Relaxed structures: R-3 ZnTiO3(0001) on R-3m Sb2Te2Se(0001)

3 cells of ZnTiO3(0001) on 4 of Sb2Te2Se(0001), with [01-10] along [1-210]; the film is strained by −4.3% and −4.3% in the plane and +4.1% along its normal. The learned potential PET-MAD placed the film on the substrate, for up to three pairs of terminations. DFT then relaxed up to 6 Å on each side of the interface, with the rest of the substrate held and the rest of the film rigid, and the same atoms of each slab alone.

The interface (72 O, 24 Sb, 12 Se, 24 Te, 24 Ti and 24 Zn atoms), relaxed in r2SCAN+rVV10:
180
Lattice="8.3982 0 0 -4.1991 7.273 0 0 0 60.48" pbc="T T F"
Te -2.095 3.635 6.525
Te 2.104 3.635 6.525
Te -4.194 7.272 6.525
Te 0.005 7.272 6.525
Sb 2.103 1.214 8.248
Sb 6.302 1.214 8.248
Sb 0.004 4.85 8.248
Sb 4.203 4.85 8.248
Se 0.006 2.427 10.045
Se 4.205 2.427 10.045
Se -2.094 6.063 10.045
Se 2.105 6.063 10.045
Sb 0 0 11.838
Sb 4.199 0 11.838
Sb -2.1 3.636 11.838
Sb 2.099 3.636 11.838
Te 2.099 1.212 13.573
Te 6.299 1.212 13.573
Te 0 4.849 13.573
Te 4.199 4.849 13.573
Te 0 2.424 16.682
Te 4.199 2.424 16.682
Te -2.1 6.061 16.682
Te 2.099 6.061 16.682
Sb 0 0 18.416
Sb 4.199 0 18.416
Sb -2.099 3.636 18.416
Sb 2.099 3.636 18.416
Se 2.099 1.212 20.197
Se 6.299 1.212 20.197
Se 0 4.849 20.197
Se 4.199 4.849 20.197
Sb 0 2.424 21.979
Sb 4.199 2.424 21.979
Sb -2.1 6.061 21.979
Sb 2.099 6.061 21.979
Te 0 0 23.713
Te 4.199 0 23.713
Te -2.099 3.636 23.713
Te 2.099 3.636 23.713
Te 2.099 1.212 26.822
Te 6.299 1.212 26.822
Te 0 4.849 26.822
Te 4.199 4.849 26.822
Sb 0 2.424 28.557
Sb 4.199 2.424 28.557
Sb -2.1 6.061 28.557
Sb 2.099 6.061 28.557
Se 0.038 0.033 30.35
Se 2.093 3.636 30.322
Se 6.253 3.662 30.349
Se -0.003 7.233 30.35
Sb 2.014 1.174 32.114
Sb 4.305 4.783 32.108
Sb 0.022 4.945 32.117
Sb 6.297 1.204 32.194
Te -0.015 2.408 33.869
Te 4.219 2.442 33.874
Te -2.105 6.064 33.902
Te 2.077 6.082 33.871
Zn 0.71 1.261 36.368
Zn 4.942 3.663 36.371
Zn 0.742 6.128 36.366
O 2.237 0.334 36.875
O 7.547 0.393 36.878
O 4.971 0.639 36.88
O 6.474 2.746 36.874
O -0.821 5.268 36.88
O 4.979 5.449 36.877
O 3.362 2.865 36.958
O 0.806 3.029 36.957
O 2.224 5.163 36.964
Ti 3.521 1.264 37.811
Ti -0.662 3.688 37.809
Ti 3.535 6.102 37.811
Ti 6.329 1.259 38.238
Ti -2.066 6.108 38.231
Ti 2.131 3.687 38.308
O 4.877 1.954 39.165
O 2.26 2.06 39.202
O -0.741 2.173 39.164
O 0.659 4.384 39.204
O -1.95 4.499 39.152
O 3.474 4.609 39.204
O -3.519 6.811 39.152
O 2.259 6.929 39.168
O -0.734 7.016 39.153
Zn 0.72 1.255 40.143
Zn 4.942 3.678 40.144
Zn 0.732 6.122 40.143
Zn 3.528 1.262 40.74
Zn -0.666 3.687 40.74
Zn 3.532 6.107 40.74
O 4.999 0.336 41.695
O 1.996 0.454 41.697
O 7.799 0.571 41.696
O 0.8 2.76 41.695
O 6.195 2.878 41.697
O 3.6 2.995 41.696
O 4.999 5.184 41.695
O 1.996 5.303 41.697
O -0.599 5.419 41.696
Ti 6.331 1.262 42.567
Ti 2.132 3.686 42.567
Ti -2.067 6.11 42.567
Ti 0.732 1.262 43.102
Ti 4.931 3.686 43.102
Ti 0.732 6.111 43.102
O -0.736 1.951 43.973
O 5.067 2.069 43.972
O 2.063 2.188 43.973
O 3.463 4.376 43.973
O 0.868 4.493 43.972
O -2.136 4.613 43.973
O -0.736 6.8 43.973
O -3.331 6.918 43.972
O 2.063 7.037 43.973
Zn 3.531 1.261 44.932
Zn -0.668 3.685 44.932
Zn 3.531 6.11 44.932
Zn 6.33 1.262 45.535
Zn 2.131 3.686 45.535
Zn -2.068 6.11 45.535
O 7.798 0.336 46.493
O 4.795 0.454 46.495
O 2.2 0.571 46.493
O 3.599 2.76 46.493
O 0.596 2.878 46.495
O 6.399 2.995 46.493
O -0.6 5.184 46.493
O 4.795 5.303 46.495
O 2.2 5.419 46.493
Ti 0.732 1.262 47.364
Ti 4.931 3.686 47.364
Ti 0.732 6.11 47.364
Ti 3.532 1.262 47.899
Ti -0.668 3.686 47.899
Ti 3.532 6.111 47.899
O 2.063 1.951 48.771
O -0.531 2.069 48.769
O 4.863 2.188 48.771
O -2.136 4.376 48.771
O 3.668 4.493 48.769
O 0.664 4.613 48.771
O 2.063 6.8 48.771
O -0.531 6.918 48.769
O -3.535 7.037 48.771
Zn 6.33 1.261 49.738
Zn 2.131 3.685 49.738
Zn -2.068 6.11 49.738
Zn 0.734 1.262 50.316
Zn 4.933 3.686 50.316
Zn 0.734 6.11 50.316
O 2.195 0.35 51.291
O 7.613 0.452 51.292
O 4.994 0.558 51.29
O 6.394 2.774 51.291
O 3.414 2.877 51.292
O 0.795 2.982 51.29
O 2.195 5.199 51.291
O -0.785 5.301 51.292
O 4.994 5.407 51.29
Ti 3.534 1.261 52.203
Ti -0.665 3.685 52.203
Ti 3.534 6.11 52.203
Ti 6.334 1.261 52.665
Ti 2.134 3.685 52.665
Ti -2.065 6.109 52.665
O 4.874 1.884 53.571
O 2.321 2.109 53.568
O -0.793 2.21 53.568
O 0.675 4.309 53.571
O -1.878 4.534 53.568
O 3.406 4.635 53.568
O -3.524 6.733 53.571
O 2.321 6.958 53.568
O -0.793 7.059 53.568
Zn 0.735 1.259 53.934
Zn 4.934 3.683 53.934
Zn 0.735 6.108 53.934

The strained slab of R-3 ZnTiO3(0001) alone (72 O, 24 Ti and 24 Zn atoms), relaxed in r2SCAN+rVV10:
120
Lattice="8.3982 0 0 -4.1991 7.273 0 0 0 30.72" pbc="T T F"
Zn 0.734 1.264 6.654
Zn 4.933 3.688 6.654
Zn 0.734 6.112 6.654
O 2.26 0.314 7.024
O 7.546 0.417 7.024
O 4.993 0.636 7.024
O 6.46 2.738 7.024
O 3.347 2.842 7.024
O 0.794 3.061 7.024
O 2.26 5.162 7.024
O -0.852 5.266 7.024
O 4.993 5.485 7.024
Ti 3.534 1.264 7.922
Ti -0.665 3.688 7.922
Ti 3.534 6.113 7.922
Ti 6.333 1.264 8.391
Ti 2.134 3.688 8.391
Ti -2.065 6.113 8.391
O 4.872 1.969 9.297
O 2.254 2.07 9.297
O -0.725 2.178 9.297
O 0.672 4.393 9.297
O -1.945 4.495 9.297
O 3.475 4.602 9.297
O -3.527 6.818 9.297
O 2.255 6.919 9.297
O -0.725 7.026 9.297
Zn 0.734 1.265 10.279
Zn 4.933 3.689 10.279
Zn 0.734 6.113 10.279
Zn 3.533 1.265 10.859
Zn -0.666 3.69 10.859
Zn 3.533 6.114 10.859
O 5.001 0.34 11.823
O 1.998 0.458 11.824
O 7.801 0.575 11.823
O 0.802 2.764 11.823
O 6.197 2.882 11.824
O 3.602 2.999 11.823
O 5.001 5.188 11.823
O 1.998 5.307 11.824
O -0.597 5.423 11.823
Ti 6.333 1.266 12.694
Ti 2.134 3.69 12.694
Ti -2.065 6.114 12.694
Ti 0.734 1.266 13.229
Ti 4.933 3.69 13.229
Ti 0.734 6.115 13.229
O -0.734 1.956 14.1
O 5.069 2.073 14.099
O 2.065 2.192 14.101
O 3.465 4.38 14.1
O 0.87 4.497 14.099
O -2.134 4.617 14.101
O -0.734 6.804 14.1
O -3.329 6.922 14.099
O 2.065 7.041 14.101
Zn 3.533 1.265 15.059
Zn -0.666 3.69 15.059
Zn 3.533 6.114 15.059
Zn 6.332 1.266 15.663
Zn 2.133 3.69 15.663
Zn -2.066 6.114 15.663
O 7.8 0.34 16.62
O 4.798 0.458 16.622
O 2.202 0.575 16.62
O 3.601 2.764 16.62
O 0.598 2.882 16.622
O 6.402 2.999 16.62
O -0.598 5.188 16.62
O 4.798 5.307 16.622
O 2.203 5.423 16.62
Ti 0.734 1.266 17.491
Ti 4.933 3.69 17.491
Ti 0.734 6.114 17.491
Ti 3.534 1.266 18.026
Ti -0.665 3.69 18.026
Ti 3.534 6.115 18.026
O 2.065 1.956 18.898
O -0.529 2.073 18.896
O 4.865 2.192 18.898
O -2.134 4.38 18.898
O 3.67 4.497 18.896
O 0.666 4.617 18.898
O 2.065 6.804 18.898
O -0.529 6.922 18.896
O -3.533 7.041 18.898
Zn 6.333 1.265 19.865
Zn 2.134 3.689 19.865
Zn -2.066 6.114 19.865
Zn 0.736 1.266 20.443
Zn 4.935 3.69 20.443
Zn 0.736 6.114 20.443
O 2.197 0.354 21.419
O 7.615 0.456 21.419
O 4.996 0.562 21.417
O 6.396 2.778 21.419
O 3.416 2.881 21.419
O 0.797 2.986 21.417
O 2.197 5.203 21.419
O -0.783 5.305 21.419
O 4.996 5.411 21.417
Ti 3.536 1.265 22.33
Ti -0.663 3.689 22.33
Ti 3.536 6.114 22.33
Ti 6.336 1.265 22.792
Ti 2.137 3.689 22.792
Ti -2.062 6.114 22.792
O 4.876 1.888 23.698
O 2.323 2.113 23.695
O -0.791 2.215 23.695
O 0.677 4.313 23.698
O -1.876 4.538 23.695
O 3.408 4.639 23.695
O -3.522 6.737 23.698
O 2.323 6.962 23.695
O -0.791 7.063 23.695
Zn 0.737 1.263 24.061
Zn 4.936 3.687 24.061
Zn 0.737 6.112 24.061
